Relaxed structures from a DFT study of Mg substituting for Ru at the Σ3 (112)[1-10] symmetric tilt grain boundary in CsCl-type RuAl

They can include metastable forms and reference structures, such as a clean host or a free molecule. Learned potentials proposed many of the starting structures, and made any amorphous part.

A periodic cell (Al64MgRu63), relaxed in r2SCAN:
128
Lattice="11.9321 0 0 0 11.9321 0 0 0 11.9321" pbc="T T T"
Ru 2.91 0.001 0.002
Ru 5.965 0 0
Ru 9.02 0 -0.001
Mg 11.931 0 0
Ru 11.93 2.91 0.001
Ru 2.991 2.993 0.001
Ru 5.965 2.979 0
Ru 8.938 2.994 0
Ru 2.978 5.966 0.001
Ru 5.965 5.966 0
Ru 8.952 5.966 0
Ru 11.931 5.966 0
Ru 2.991 8.939 0.001
Ru 8.938 8.939 0
Ru -0.001 9.023 0
Ru 5.965 8.953 0
Al 4.468 1.489 1.488
Al 7.462 1.488 1.488
Al 1.486 4.469 1.488
Al 4.479 4.479 1.488
Al 7.451 4.48 1.488
Al 10.443 4.469 1.488
Al 1.486 7.463 1.488
Al 4.479 7.453 1.488
Al 7.451 7.453 1.488
Al 10.443 7.464 1.488
Al 4.468 10.444 1.488
Al 7.462 10.444 1.488
Al 1.581 1.583 1.583
Al 10.347 1.583 1.582
Al 1.581 10.35 1.583
Al 10.348 10.35 1.582
Ru 11.929 0.001 2.912
Ru 2.991 0 2.991
Ru 5.965 0 2.98
Ru 8.939 0 2.992
Ru 3.013 3.015 3.015
Ru 5.966 2.982 2.984
Ru 8.916 3.016 3.016
Ru 11.931 2.993 2.993
Ru 2.981 5.966 2.983
Ru 5.965 5.966 2.98
Ru 8.949 5.966 2.984
Ru 11.931 5.966 2.98
Ru 3.014 8.917 3.015
Ru 8.916 8.917 3.015
Ru 11.931 8.94 2.993
Ru 5.965 8.95 2.984
Al 1.486 1.488 4.469
Al 4.478 1.487 4.479
Al 7.452 1.487 4.48
Al 10.442 1.488 4.47
Al 1.486 4.479 4.48
Al 4.486 4.487 4.487
Al 7.443 4.487 4.488
Al 10.444 4.479 4.48
Al 4.486 7.445 4.488
Al 7.443 7.446 4.488
Al 1.486 7.453 4.48
Al 10.443 7.454 4.481
Al 1.486 10.445 4.469
Al 4.478 10.445 4.48
Al 7.452 10.445 4.48
Al 10.442 10.444 4.47
Ru 2.978 0 5.966
Ru 5.965 0 5.966
Ru 8.952 0 5.967
Ru 11.931 0 5.966
Ru 2.982 2.983 5.966
Ru 5.965 2.979 5.966
Ru 8.948 2.983 5.967
Ru 11.931 2.979 5.966
Ru 2.978 5.966 5.967
Ru 5.965 5.966 5.966
Ru 8.951 5.966 5.966
Ru 11.931 5.966 5.966
Ru 2.982 8.95 5.966
Ru 8.947 8.95 5.967
Ru 5.965 8.954 5.966
Ru 11.931 8.954 5.967
Al 4.486 4.487 7.445
Al 7.443 4.487 7.445
Al 4.486 7.445 7.445
Al 7.443 7.446 7.446
Al 1.487 1.488 7.463
Al 4.477 1.487 7.453
Al 7.451 1.487 7.453
Al 10.443 1.488 7.464
Al 1.486 4.478 7.453
Al 10.443 4.479 7.453
Al 1.486 7.454 7.453
Al 10.443 7.453 7.453
Al 1.487 10.444 7.463
Al 4.477 10.445 7.453
Al 7.451 10.445 7.454
Al 10.443 10.445 7.464
Ru 2.99 0 8.941
Ru 8.938 0 8.942
Ru 3.013 3.015 8.918
Ru 5.964 2.982 8.949
Ru 8.915 3.016 8.918
Ru 11.931 2.993 8.94
Ru 2.981 5.966 8.949
Ru 8.948 5.966 8.95
Ru 3.014 8.916 8.917
Ru 8.916 8.917 8.917
Ru 11.931 8.94 8.941
Ru 5.964 8.95 8.949
Ru 0 0 9.021
Ru 5.964 0 8.953
Ru 5.965 5.966 8.953
Ru 11.931 5.966 8.953
Al 10.349 1.582 10.35
Al 4.468 1.488 10.445
Al 7.461 1.488 10.445
Al 1.581 1.583 10.351
Al 1.486 4.469 10.445
Al 4.478 4.479 10.445
Al 7.451 4.479 10.445
Al 10.443 4.469 10.445
Al 1.487 7.463 10.445
Al 4.478 7.453 10.445
Al 7.451 7.454 10.445
Al 10.443 7.463 10.445
Al 1.582 10.35 10.351
Al 4.467 10.444 10.445
Al 7.461 10.444 10.445
Al 10.349 10.35 10.35

A periodic cell (Al88MgRu87), relaxed in r2SCAN with the first 24 atoms held:
176
Lattice="8.4373 5.1668 0 -8.4373 5.1668 0 0 0 27.0687" pbc="T T T"
Al 1.055 0.953 0
Ru -3.164 3.517 0
Ru 1.055 3.517 0
Ru 5.273 3.517 0
Al -3.164 6.119 0
Al 1.055 6.119 0
Al 5.273 6.119 0
Ru 1.055 8.684 0
Ru -5.273 5.135 1.256
Ru -1.054 5.135 1.256
Ru 3.164 5.135 1.256
Ru 7.382 5.135 1.256
Al -1.054 2.572 1.362
Al 3.164 2.572 1.362
Al -1.055 7.739 1.362
Al 3.164 7.739 1.362
Al -1.054 2.572 25.707
Al 3.164 2.572 25.707
Al -1.055 7.739 25.707
Al 3.164 7.739 25.707
Ru -5.273 5.135 25.813
Ru -1.054 5.135 25.813
Ru 3.164 5.135 25.813
Ru 7.382 5.135 25.813
Ru 1.053 1.689 2.455
Al -3.165 4.279 2.516
Al 1.053 4.278 2.513
Al 5.272 4.277 2.518
Ru -3.165 6.856 2.453
Ru 1.053 6.856 2.454
Ru 5.271 6.853 2.451
Al 1.054 9.444 2.512
Al -1.06 0.89 3.741
Ru -5.276 3.469 3.731
Ru -1.054 3.469 3.733
Ru 3.161 3.468 3.733
Al -5.275 6.058 3.742
Al -1.057 6.058 3.743
Al 3.165 6.057 3.741
Ru -1.054 8.634 3.733
Al -3.166 2.586 4.897
Al 1.055 2.594 4.919
Ru -7.386 5.185 4.921
Ru -3.165 5.186 4.929
Ru 1.056 5.185 4.921
Ru 5.273 5.179 4.932
Al -3.165 7.761 4.918
Al 1.053 7.76 4.919
Ru -1.056 1.769 6.159
Al -5.283 4.357 6.159
Al -1.045 4.358 6.16
Al 3.163 4.352 6.166
Ru -5.271 6.938 6.164
Ru -1.058 6.938 6.163
Ru 3.164 6.935 6.159
Al -1.055 9.519 6.167
Al 1.052 0.882 7.35
Ru -3.164 3.469 7.318
Ru 1.056 3.467 7.364
Ru 5.273 3.471 7.363
Al 1.056 6.049 7.351
Al -3.163 6.057 7.373
Al 5.274 6.051 7.362
Ru 1.054 8.635 7.363
Al 3.17 2.642 8.609
Al -1.084 2.657 8.596
Ru -5.279 5.223 8.591
Ru -1.049 5.223 8.593
Ru 3.167 5.219 8.596
Ru 7.38 5.219 8.597
Al -1.059 7.808 8.609
Al 3.194 7.824 8.596
Al -3.164 4.307 9.682
Ru 1.007 1.799 9.763
Al 5.274 4.339 9.792
Al 1.053 4.373 9.79
Ru 5.274 6.931 9.794
Ru 1.104 6.966 9.764
Al 1.058 9.54 9.789
Ru -3.164 6.901 9.869
Al -5.4 6.174 10.931
Al -0.926 6.174 10.931
Al -1.058 0.957 11.011
Al 3.17 6.123 11.011
Ru 3.149 3.539 11.069
Ru -5.23 3.587 11.112
Ru -1.097 3.588 11.113
Ru -1.038 8.706 11.069
Al -3.163 2.561 12.189
Al 1.028 2.671 12.16
Al 1.083 7.838 12.161
Al -3.163 7.964 12.189
Ru -7.389 5.272 12.283
Mg -3.163 5.316 12.288
Ru 1.062 5.271 12.284
Ru 5.274 5.263 12.278
Ru -1.052 1.661 13.538
Al 3.16 4.229 13.533
Ru -5.275 6.807 13.488
Ru -1.054 6.806 13.488
Ru 3.16 6.828 13.537
Al -1.05 9.395 13.533
Al -5.336 4.201 13.629
Al -0.993 4.2 13.628
Ru 5.273 5.14 14.805
Ru -7.406 5.153 14.821
Ru 1.076 5.153 14.821
Al -3.164 2.539 14.921
Al 1.078 2.541 14.892
Ru -3.164 5.11 14.868
Al -3.163 7.669 14.885
Al 1.032 7.707 14.892
Ru -5.295 3.426 16.025
Ru -1.032 3.426 16.025
Ru 3.177 3.445 15.987
Al -5.278 6.016 16.033
Al -1.05 6.016 16.033
Ru -1.067 8.612 15.987
Al -1.065 0.856 16.053
Al 3.174 6.023 16.052
Ru 1.061 1.673 17.276
Al -3.163 4.247 17.274
Al 5.275 4.247 17.285
Al 1.064 4.25 17.292
Ru -3.164 6.841 17.279
Ru 1.048 6.839 17.276
Ru 5.273 6.837 17.291
Al 1.048 9.417 17.291
Al -1.052 2.561 18.47
Al 3.165 2.564 18.455
Ru -5.272 5.143 18.471
Ru -1.056 5.142 18.471
Ru 3.165 5.14 18.469
Ru 7.382 5.139 18.47
Al -1.057 7.731 18.455
Al 3.159 7.728 18.47
Al 1.053 0.818 19.709
Ru -3.165 3.403 19.705
Ru 1.055 3.402 19.709
Ru 5.272 3.4 19.703
Al -3.164 5.985 19.709
Al 1.056 5.985 19.708
Al 5.273 5.982 19.716
Ru 1.052 8.568 19.708
Ru -1.056 1.713 20.906
Al -5.275 4.298 20.903
Al -1.057 4.298 20.902
Al 3.164 4.299 20.901
Ru -5.275 6.88 20.903
Ru -1.054 6.88 20.902
Ru 3.164 6.879 20.906
Al -1.058 9.466 20.901
Ru -7.385 5.141 22.141
Ru -3.166 5.142 22.14
Ru 1.053 5.141 22.141
Ru 5.272 5.139 22.143
Al -3.165 7.717 22.149
Al 1.053 2.55 22.152
Al -3.165 2.551 22.15
Al 1.055 7.717 22.152
Al -1.057 0.861 23.327
Ru -5.274 3.44 23.334
Ru -1.057 3.439 23.333
Ru 3.163 3.439 23.331
Al -5.277 6.028 23.326
Al -1.057 6.028 23.325
Al 3.161 6.028 23.327
Ru -1.056 8.605 23.331
Ru 1.053 1.669 24.615
Al -3.165 4.259 24.554
Al 1.054 4.257 24.553
Al 5.273 4.257 24.555
Ru -3.166 6.837 24.614
Ru 1.052 6.836 24.615
Ru 5.271 6.837 24.615
Al 1.053 9.424 24.553

A periodic cell (Al88MgRu87), relaxed in r2SCAN with the first 24 atoms held:
176
Lattice="8.4373 5.1668 0 -8.4373 5.1668 0 0 0 27.0687" pbc="T T T"
Al 1.055 0.953 0
Ru -3.164 3.517 0
Ru 1.055 3.517 0
Ru 5.273 3.517 0
Al -3.164 6.119 0
Al 1.055 6.119 0
Al 5.273 6.119 0
Ru 1.055 8.684 0
Ru -5.273 5.135 1.256
Ru -1.054 5.135 1.256
Ru 3.164 5.135 1.256
Ru 7.382 5.135 1.256
Al -1.054 2.572 1.362
Al 3.164 2.572 1.362
Al -1.055 7.739 1.362
Al 3.164 7.739 1.362
Al -1.054 2.572 25.707
Al 3.164 2.572 25.707
Al -1.055 7.739 25.707
Al 3.164 7.739 25.707
Ru -5.273 5.135 25.813
Ru -1.054 5.135 25.813
Ru 3.164 5.135 25.813
Ru 7.382 5.135 25.813
Ru 1.053 1.679 2.453
Al -3.166 4.267 2.512
Al 1.054 4.267 2.512
Al 5.272 4.267 2.514
Ru -3.165 6.846 2.453
Ru 1.053 6.846 2.453
Ru 5.272 6.845 2.453
Al 1.053 9.434 2.514
Al -1.057 0.876 3.741
Ru -5.275 3.454 3.734
Ru -1.057 3.451 3.728
Ru 3.162 3.454 3.734
Al -5.277 6.043 3.738
Al -1.056 6.043 3.741
Al 3.163 6.042 3.739
Ru -1.056 8.621 3.734
Al -3.162 2.571 4.913
Al 1.049 2.571 4.913
Ru -7.384 5.162 4.925
Ru -3.168 5.163 4.92
Ru 1.056 5.163 4.921
Ru 5.273 5.162 4.924
Al -3.166 7.739 4.915
Al 1.054 7.738 4.915
Al -1.055 4.315 6.14
Ru -1.056 1.733 6.163
Al -5.276 4.324 6.162
Al 3.164 4.324 6.162
Ru -5.279 6.907 6.156
Ru -1.056 6.906 6.16
Ru 3.166 6.907 6.157
Al -1.056 9.489 6.165
Al -3.174 6.02 7.346
Al 1.062 6.02 7.346
Al 1.052 0.849 7.36
Ru -3.162 3.434 7.353
Ru 1.053 3.434 7.354
Ru 5.274 3.437 7.358
Al 5.274 6.016 7.359
Ru 1.053 8.604 7.358
Ru -1.055 5.168 8.548
Al -1.054 2.593 8.604
Al 3.155 2.602 8.598
Ru -5.274 5.177 8.59
Ru 3.164 5.176 8.59
Ru 7.382 5.168 8.602
Al -1.054 7.765 8.607
Al 3.174 7.769 8.598
Ru 1.048 1.717 9.789
Al -3.144 4.306 9.769
Al 1.035 4.306 9.769
Al 5.272 4.297 9.786
Ru -3.174 6.891 9.772
Ru 1.066 6.891 9.771
Ru 5.281 6.885 9.789
Al 1.056 9.464 9.786
Al -1.053 6.028 10.897
Al -1.053 0.881 11.021
Ru -5.229 3.515 11.044
Ru 3.12 3.514 11.044
Al -5.278 6.084 11.008
Al 3.171 6.085 11.008
Ru -1.054 3.487 11.07
Ru -1.054 8.595 11.138
Al -3.274 7.797 12.103
Al 1.166 7.797 12.102
Al -3.16 2.592 12.174
Al 1.05 2.591 12.174
Ru -7.369 5.194 12.263
Ru -3.137 5.223 12.274
Ru 1.03 5.222 12.274
Ru 5.261 5.194 12.263
Ru -1.056 1.667 13.534
Al -1.055 4.124 13.533
Al -5.256 4.25 13.533
Al 3.148 4.25 13.533
Mg -1.054 6.798 13.534
Ru -5.275 6.851 13.534
Ru 3.161 6.851 13.534
Al -1.056 9.524 13.533
Ru -7.371 5.199 14.803
Ru -3.139 5.227 14.792
Ru 1.028 5.228 14.791
Ru 5.26 5.198 14.803
Al -3.16 2.595 14.893
Al 1.05 2.596 14.893
Al -3.274 7.801 14.964
Al 1.166 7.802 14.964
Ru -1.054 8.599 15.928
Al -1.055 0.884 16.047
Ru -5.229 3.518 16.022
Ru -1.054 3.491 15.996
Ru 3.121 3.517 16.022
Al -5.279 6.087 16.06
Al 3.17 6.087 16.06
Al -1.055 6.031 16.171
Ru 1.047 1.721 17.278
Al -3.143 4.309 17.298
Al 1.036 4.31 17.297
Al 5.274 4.301 17.281
Ru -3.175 6.894 17.295
Ru 1.065 6.894 17.295
Ru 5.28 6.888 17.278
Al 1.058 9.467 17.281
Al -1.056 2.596 18.463
Al 3.153 2.604 18.47
Ru -5.273 5.18 18.478
Ru -1.054 5.172 18.52
Ru 3.165 5.179 18.477
Ru 7.383 5.172 18.466
Al -1.056 7.768 18.46
Al 3.173 7.772 18.47
Al 1.054 0.851 19.708
Ru -3.163 3.436 19.715
Ru 1.051 3.436 19.713
Ru 5.273 3.439 19.709
Al -3.173 6.022 19.722
Al 1.064 6.021 19.721
Al 5.275 6.018 19.708
Ru 1.052 8.606 19.709
Ru -1.055 1.735 20.905
Al -5.277 4.326 20.905
Al -1.057 4.318 20.928
Al 3.163 4.326 20.905
Ru -5.277 6.908 20.912
Ru -1.055 6.908 20.907
Ru 3.168 6.909 20.912
Al -1.057 9.491 20.903
Ru -7.385 5.163 22.144
Ru -3.169 5.163 22.148
Ru 1.055 5.164 22.147
Ru 5.271 5.162 22.143
Al -3.161 2.571 22.155
Al 1.051 2.572 22.155
Al -3.165 7.739 22.153
Al 1.055 7.739 22.153
Al -1.058 0.875 23.326
Ru -5.274 3.454 23.335
Ru -1.056 3.451 23.341
Ru 3.163 3.454 23.335
Al -5.278 6.043 23.33
Al -1.058 6.042 23.327
Al 3.162 6.043 23.33
Ru -1.055 8.62 23.335
Ru 1.052 1.678 24.617
Al -3.165 4.267 24.556
Al 1.055 4.267 24.556
Al 5.273 4.267 24.554
Ru -3.165 6.846 24.616
Ru 1.052 6.846 24.617
Ru 5.271 6.845 24.616
Al 1.054 9.434 24.555

A periodic cell (Al88MgRu87), relaxed in r2SCAN with the first 24 atoms held:
176
Lattice="8.4373 5.1668 0 -8.4373 5.1668 0 0 0 27.0687" pbc="T T T"
Al 1.055 0.953 0
Ru -3.164 3.517 0
Ru 1.055 3.517 0
Ru 5.273 3.517 0
Al -3.164 6.119 0
Al 1.055 6.119 0
Al 5.273 6.119 0
Ru 1.055 8.684 0
Ru -5.273 5.135 1.256
Ru -1.054 5.135 1.256
Ru 3.164 5.135 1.256
Ru 7.382 5.135 1.256
Al -1.054 2.572 1.362
Al 3.164 2.572 1.362
Al -1.055 7.739 1.362
Al 3.164 7.739 1.362
Al -1.054 2.572 25.707
Al 3.164 2.572 25.707
Al -1.055 7.739 25.707
Al 3.164 7.739 25.707
Ru -5.273 5.135 25.813
Ru -1.054 5.135 25.813
Ru 3.164 5.135 25.813
Ru 7.382 5.135 25.813
Ru 1.053 1.675 2.455
Al -3.162 4.263 2.514
Al 1.05 4.263 2.513
Al 5.272 4.265 2.517
Ru -3.17 6.844 2.453
Ru 1.057 6.844 2.454
Ru 5.272 6.842 2.455
Al 1.053 9.432 2.517
Al -1.057 0.868 3.745
Ru -5.272 3.449 3.733
Ru -1.055 3.438 3.74
Ru 3.16 3.449 3.733
Al -5.278 6.037 3.744
Al -1.057 6.024 3.714
Al 3.165 6.038 3.744
Ru -1.056 8.613 3.737
Al -3.164 2.563 4.921
Al 1.052 2.562 4.922
Ru -7.386 5.156 4.93
Ru -3.166 5.154 4.923
Ru 1.054 5.153 4.922
Ru 5.274 5.156 4.931
Al -3.176 7.734 4.915
Al 1.065 7.734 4.916
Ru -1.055 6.883 6.106
Ru -1.056 1.721 6.168
Al -5.27 4.311 6.162
Al -1.055 4.303 6.166
Al 3.16 4.311 6.162
Ru -5.277 6.892 6.167
Ru 3.167 6.891 6.168
Al -1.055 9.476 6.181
Al 1.053 0.836 7.374
Ru -3.162 3.422 7.361
Ru 1.053 3.422 7.362
Ru 5.262 3.43 7.36
Al -3.139 6.019 7.351
Al 1.03 6.018 7.35
Al 5.275 6.003 7.375
Ru 1.067 8.596 7.361
Al -1.054 7.699 8.457
Al -1.054 2.573 8.611
Al 3.163 2.599 8.615
Ru -5.226 5.185 8.581
Ru -1.055 5.154 8.596
Ru 3.117 5.185 8.581
Al 3.166 7.766 8.615
Ru 7.383 5.115 8.67
Al 5.146 4.327 9.729
Al 1.184 9.494 9.73
Ru 1.058 1.707 9.8
Al -3.152 4.286 9.787
Al 1.044 4.287 9.788
Ru -3.118 6.913 9.822
Ru 1.009 6.914 9.821
Ru 5.27 6.873 9.801
Al -1.054 1.005 11.03
Al -1.053 5.928 11.029
Al -5.278 6.043 11.023
Al 3.17 6.043 11.022
Ru -5.252 3.471 11.081
Ru -1.055 3.474 11.085
Ru 3.144 3.471 11.08
Mg -1.055 8.633 11.07
Al -3.156 2.555 12.186
Al 1.046 2.557 12.186
Ru -7.437 5.118 12.238
Ru 5.328 5.115 12.24
Al -3.301 7.679 12.249
Al 1.19 7.681 12.248
Ru -3.165 5.169 12.276
Ru 1.055 5.17 12.276
Ru -1.056 1.677 13.55
Al -5.288 4.218 13.537
Al 3.175 4.218 13.537
Ru -1.057 6.915 13.502
Al -1.055 4.268 13.551
Ru -5.333 6.806 13.557
Ru 3.22 6.806 13.557
Al -1.054 9.471 13.699
Ru -7.366 5.238 14.831
Ru -3.179 5.238 14.797
Ru 1.065 5.239 14.799
Ru 5.253 5.237 14.83
Al -3.15 2.638 14.907
Al 1.041 2.639 14.907
Al -3.175 7.802 14.919
Al 1.066 7.803 14.918
Ru -5.262 3.513 16.002
Ru -1.054 3.52 15.998
Ru 3.154 3.513 16.002
Al -1.056 6.086 16.029
Ru -1.054 8.655 16.043
Al -1.056 0.918 16.063
Al -5.272 6.095 16.081
Al 3.161 6.095 16.081
Ru 1.048 1.744 17.286
Al -3.161 4.32 17.287
Al 1.055 4.321 17.286
Al 5.268 4.321 17.285
Ru -3.16 6.905 17.285
Ru 1.049 6.905 17.285
Ru 5.277 6.91 17.287
Al 1.063 9.488 17.285
Al -1.056 2.622 18.467
Al 3.163 2.617 18.464
Ru -5.271 5.192 18.481
Ru -1.054 5.198 18.469
Ru 3.163 5.192 18.48
Ru 7.383 5.194 18.475
Al -1.056 7.781 18.486
Al 3.162 7.783 18.464
Al 1.055 0.864 19.713
Ru -3.167 3.449 19.71
Ru 1.053 3.449 19.71
Ru 5.269 3.449 19.71
Al -3.162 6.03 19.716
Al 1.054 6.03 19.716
Al 5.274 6.031 19.714
Ru 1.056 8.616 19.71
Ru -1.055 1.751 20.907
Al -5.275 4.335 20.909
Al -1.057 4.336 20.903
Al 3.161 4.335 20.909
Ru -5.274 6.918 20.907
Ru -1.054 6.915 20.914
Ru 3.164 6.918 20.907
Al -1.057 9.501 20.906
Ru -7.386 5.17 22.144
Ru -3.165 5.17 22.145
Ru 1.052 5.17 22.146
Ru 5.271 5.17 22.144
Al -3.164 2.579 22.153
Al 1.055 2.579 22.153
Al -3.164 7.746 22.153
Al 1.055 7.746 22.153
Al -1.058 0.881 23.328
Ru -5.274 3.459 23.336
Ru -1.055 3.458 23.334
Ru 3.164 3.459 23.336
Al -5.276 6.048 23.327
Al -1.058 6.046 23.331
Al 3.162 6.048 23.327
Ru -1.055 8.625 23.336
Ru 1.053 1.682 24.616
Al -3.164 4.271 24.555
Al 1.054 4.27 24.555
Al 5.273 4.271 24.555
Ru -3.166 6.849 24.617
Ru 1.053 6.849 24.616
Ru 5.272 6.849 24.616
Al 1.054 9.438 24.555

A slab (Al88MgRu87, net moment 6.1 μB), relaxed in r2SCAN with the first 24 atoms held:
176
Lattice="8.4373 5.1668 0 -8.4373 5.1668 0 0 0 38.54" pbc="T T F"
Al -1.054 2.571 17.3
Al 3.165 2.571 17.3
Al -1.054 7.738 17.3
Al 3.165 7.738 17.3
Ru -5.272 5.135 17.399
Ru -1.054 5.135 17.399
Ru 3.165 5.136 17.399
Ru 7.383 5.135 17.399
Al 1.055 0.956 18.665
Ru -3.163 3.521 18.657
Ru 1.055 3.522 18.657
Ru 5.274 3.521 18.657
Al -3.163 6.123 18.665
Al 1.055 6.123 18.665
Al 5.274 6.123 18.665
Ru 1.055 8.688 18.657
Ru -5.272 5.139 19.915
Ru -1.054 5.139 19.915
Ru 3.165 5.139 19.915
Ru 7.383 5.139 19.915
Al -1.054 2.576 20.02
Al 3.165 2.576 20.02
Al -1.054 7.743 20.02
Al 3.165 7.743 20.02
Al 1.009 2.394 6.475
Ru -3.161 5.276 6.451
Al 1.098 7.56 6.475
Al -3.164 2.796 6.585
Ru -7.404 5.019 6.577
Ru 1.081 5.019 6.576
Al -3.164 7.822 6.593
Ru -5.322 3.515 7.537
Ru -1.008 3.514 7.538
Ru 3.086 3.495 7.544
Ru -0.978 8.663 7.545
Al -1.078 0.932 7.663
Al -5.228 6.077 7.66
Al -1.095 6.077 7.66
Al 3.189 6.099 7.664
Al 5.274 4.335 8.793
Al -3.163 4.364 8.841
Ru 5.274 6.92 8.822
Ru 1.06 1.682 8.863
Ru 1.052 6.849 8.863
Ru -3.162 6.941 8.902
Al 1.042 4.27 8.953
Al 1.067 9.437 8.954
Al -1.041 2.604 10.024
Al 3.152 2.611 10.036
Ru 3.186 5.178 10.041
Ru 7.36 5.18 10.042
Al -1.04 7.777 10.036
Al 3.153 7.77 10.025
Ru -5.266 5.18 10.079
Ru -1.061 5.181 10.08
Al 1.042 0.841 11.295
Ru -3.164 3.446 11.269
Ru 1.052 3.42 11.306
Ru 5.274 3.452 11.259
Al -3.163 6.031 11.307
Al 1.069 6.008 11.295
Al 5.273 6.028 11.286
Ru 1.057 8.587 11.306
Ru -1.06 1.731 12.48
Al -5.269 4.312 12.501
Al -1.059 4.312 12.501
Al 3.169 4.319 12.483
Ru -5.279 6.896 12.482
Ru -1.048 6.896 12.483
Ru 3.17 6.898 12.481
Al -1.06 9.486 12.484
Al -3.164 2.574 13.726
Al 1.05 2.562 13.744
Ru -7.386 5.154 13.729
Ru -3.165 5.161 13.728
Ru 1.057 5.154 13.729
Ru 5.273 5.159 13.726
Al -3.163 7.738 13.719
Al 1.059 7.729 13.744
Al -1.057 0.874 14.909
Ru -5.274 3.448 14.926
Ru -1.055 3.449 14.926
Ru 3.166 3.449 14.917
Al -5.276 6.039 14.91
Al -1.055 6.04 14.909
Al 3.163 6.04 14.909
Ru -1.056 8.616 14.917
Al -3.165 4.267 16.14
Al 1.057 4.267 16.141
Al 5.273 4.265 16.14
Al 1.052 9.434 16.141
Ru 1.054 1.68 16.207
Ru -3.165 6.844 16.199
Ru 1.054 6.847 16.207
Ru 5.272 6.846 16.203
Ru 1.054 1.691 21.119
Ru -3.165 6.856 21.119
Ru 1.054 6.857 21.119
Ru 5.272 6.856 21.119
Al -3.164 4.277 21.176
Al 1.055 4.278 21.177
Al 5.273 4.277 21.177
Al 1.054 9.445 21.177
Al -1.056 0.878 22.401
Ru -5.273 3.457 22.394
Ru -1.055 3.457 22.393
Ru 3.164 3.458 22.395
Al -5.276 6.045 22.401
Al -1.055 6.044 22.401
Al 3.163 6.044 22.401
Ru -1.054 8.625 22.396
Al -3.163 2.584 23.591
Al 1.054 2.586 23.592
Ru -7.384 5.174 23.596
Ru -3.164 5.172 23.592
Ru 1.056 5.174 23.596
Ru 5.273 5.172 23.596
Al -3.164 7.75 23.593
Al 1.057 7.752 23.593
Ru -1.055 1.734 24.826
Al -5.273 4.317 24.817
Al -1.054 4.317 24.817
Al 3.164 4.319 24.825
Ru -5.275 6.904 24.824
Ru -1.051 6.903 24.824
Ru 3.167 6.901 24.826
Al -1.054 9.486 24.825
Al 1.052 0.864 26.036
Ru -3.163 3.443 26.048
Ru 1.054 3.445 26.05
Ru 5.275 3.444 26.049
Al -3.163 6.029 26.021
Al 1.06 6.03 26.036
Al 5.275 6.027 26.037
Ru 1.057 8.611 26.05
Ru -5.269 5.168 27.239
Ru -1.056 5.168 27.238
Al -1.054 2.588 27.257
Al 3.158 2.592 27.256
Ru 3.164 5.165 27.26
Ru 7.386 5.165 27.26
Al -1.046 7.759 27.256
Al 3.166 7.755 27.256
Ru 1.05 1.742 28.475
Al -3.162 4.343 28.504
Al 1.047 4.34 28.513
Al 5.275 4.335 28.508
Ru -3.163 6.915 28.45
Ru 1.062 6.91 28.474
Ru 5.274 6.911 28.471
Al 1.067 9.507 28.513
Al -1.053 0.862 29.647
Al -5.263 6.026 29.6
Al -1.062 6.027 29.599
Al 3.163 6.028 29.646
Ru -5.251 3.467 29.681
Ru -1.074 3.469 29.681
Ru 3.152 3.45 29.697
Ru -1.04 8.619 29.696
Al -3.161 2.646 30.901
Al 1.03 2.698 30.884
Al -3.162 7.852 30.859
Al 1.082 7.864 30.884
Ru 5.272 5.23 30.983
Ru -7.325 5.287 31.029
Ru -3.164 5.316 31.027
Ru 0.996 5.288 31.028
Ru -1.004 1.631 32.028
Ru -5.272 6.773 31.976
Ru -1.054 6.771 31.976
Ru 3.119 6.798 32.027
Al -5.238 4.149 32.087
Al -1.09 4.147 32.089
Al 3.136 4.231 32.061
Al -1.03 9.397 32.061
Mg 5.276 6.335 33.461
